Relaxed surfaces of CsBa4Si5 (Cmcm)

Miller indices refer to the conventional cell with roughly a = 5.1 Å, b = 62.0 Å, c = 4.1 Å. A slab's termination, or an adsorbate's site, needn't be the most stable one. Unless it was free, the lattice is the bulk crystal's, which may come from another functional.

A (010) slab (8 Ba, 2 Cs and 10 Si atoms), relaxed in RPBE:
20
Lattice="4.1428 0 0 0 5.157 0 0 0 45.6681" pbc="T T F"
Cs 1.036 0 8.17
Si 3.107 2.578 9.933
Si 1.036 2.578 11.29
Ba 3.107 0 12.155
Ba 1.036 2.578 15.01
Si 3.107 0 16.011
Si 1.036 0 17.425
Ba 3.107 2.578 18.389
Ba 1.036 0 21.147
Si 3.107 2.578 22.126
Si 1.036 2.578 23.542
Ba 3.107 0 24.521
Ba 1.036 2.578 27.279
Si 3.107 0 28.243
Si 1.036 0 29.657
Ba 3.107 2.578 30.658
Ba 1.036 0 33.513
Si 3.107 2.578 34.378
Si 1.036 2.578 35.735
Cs 3.107 0 37.498

A (010) slab with O added as an adsorbate (16 Ba, 4 Cs, 1 O and 20 Si atoms), relaxed in RPBE with the first 34 atoms held:
41
Lattice="4.1428 5.157 0 -4.1428 5.157 0 0 0 45.6681" pbc="T T F"
Cs -3.107 5.157 6.92
Cs 1.036 5.157 6.92
Si -1.036 2.578 8.683
Si -1.036 7.735 8.683
Si 1.036 2.578 10.04
Si 1.036 7.735 10.04
Ba -1.036 5.157 10.905
Ba 3.107 5.157 10.905
Ba 1.036 2.578 13.76
Ba 1.036 7.735 13.76
Si -1.036 5.157 14.761
Si 3.107 5.157 14.761
Si -3.107 5.157 16.175
Si 1.036 5.157 16.175
Ba -1.036 2.578 17.139
Ba -1.036 7.735 17.139
Ba -3.107 5.157 19.897
Ba 1.036 5.157 19.897
Si -1.036 2.578 20.876
Si -1.036 7.735 20.876
Si 1.036 2.578 22.292
Si 1.036 7.735 22.292
Ba -1.036 5.157 23.271
Ba 3.107 5.157 23.271
Ba 1.036 2.578 26.029
Ba 1.036 7.735 26.029
Si -1.036 5.157 26.993
Si 3.107 5.157 26.993
Si -3.107 5.157 28.407
Si 1.036 5.157 28.407
Ba -1.036 2.578 29.408
Ba -1.036 7.735 29.408
Ba -3.107 5.157 32.263
Ba 1.036 5.157 32.263
Si -1.043 2.578 33.178
Si -1.028 7.735 33.178
Si 1.036 2.579 34.451
Si 1.036 7.736 34.541
O 1.037 2.584 36.082
Cs -1.035 5.155 36.326
Cs 3.107 5.155 36.326

A (010) slab with O added as an adsorbate (16 Ba, 4 Cs, 1 O and 20 Si atoms), relaxed in RPBE with the first 34 atoms held:
41
Lattice="4.1428 5.157 0 -4.1428 5.157 0 0 0 45.6681" pbc="T T F"
Cs -3.107 5.157 6.92
Cs 1.036 5.157 6.92
Si -1.036 2.578 8.683
Si -1.036 7.735 8.683
Si 1.036 2.578 10.04
Si 1.036 7.735 10.04
Ba -1.036 5.157 10.905
Ba 3.107 5.157 10.905
Ba 1.036 2.578 13.76
Ba 1.036 7.735 13.76
Si -1.036 5.157 14.761
Si 3.107 5.157 14.761
Si -3.107 5.157 16.175
Si 1.036 5.157 16.175
Ba -1.036 2.578 17.139
Ba -1.036 7.735 17.139
Ba -3.107 5.157 19.897
Ba 1.036 5.157 19.897
Si -1.036 2.578 20.876
Si -1.036 7.735 20.876
Si 1.036 2.578 22.292
Si 1.036 7.735 22.292
Ba -1.036 5.157 23.271
Ba 3.107 5.157 23.271
Ba 1.036 2.578 26.029
Ba 1.036 7.735 26.029
Si -1.036 5.157 26.993
Si 3.107 5.157 26.993
Si -3.107 5.157 28.407
Si 1.036 5.157 28.407
Ba -1.036 2.578 29.408
Ba -1.036 7.735 29.408
Ba -3.107 5.157 32.263
Ba 1.036 5.157 32.263
O -1.036 1.76 31.888
Si -1.036 7.649 33.087
Si -1.036 2.422 33.465
Si 1.083 2.576 34.556
Si 0.988 7.733 34.556
Cs -1.036 5.168 36.316
Cs 3.107 5.062 36.384

A (010) slab (16 Ba, 4 Cs and 20 Si atoms), relaxed in RPBE with the first 34 atoms held:
40
Lattice="4.1428 5.157 0 -4.1428 5.157 0 0 0 45.6681" pbc="T T F"
Cs -3.107 5.157 6.92
Cs 1.036 5.157 6.92
Si -1.036 2.578 8.683
Si -1.036 7.735 8.683
Si 1.036 2.578 10.04
Si 1.036 7.735 10.04
Ba -1.036 5.157 10.905
Ba 3.107 5.157 10.905
Ba 1.036 2.578 13.76
Ba 1.036 7.735 13.76
Si -1.036 5.157 14.761
Si 3.107 5.157 14.761
Si -3.107 5.157 16.175
Si 1.036 5.157 16.175
Ba -1.036 2.578 17.139
Ba -1.036 7.735 17.139
Ba -3.107 5.157 19.897
Ba 1.036 5.157 19.897
Si -1.036 2.578 20.876
Si -1.036 7.735 20.876
Si 1.036 2.578 22.292
Si 1.036 7.735 22.292
Ba -1.036 5.157 23.271
Ba 3.107 5.157 23.271
Ba 1.036 2.578 26.029
Ba 1.036 7.735 26.029
Si -1.036 5.157 26.993
Si 3.107 5.157 26.993
Si -3.107 5.157 28.407
Si 1.036 5.157 28.407
Ba -1.036 2.578 29.408
Ba -1.036 7.735 29.408
Ba -3.107 5.157 32.263
Ba 1.036 5.157 32.263
Si -1.036 2.575 33.142
Si -1.036 7.729 33.153
Si 1.032 2.568 34.504
Si 1.039 7.725 34.504
Cs -1.036 5.14 36.261
Cs 3.107 5.133 36.265
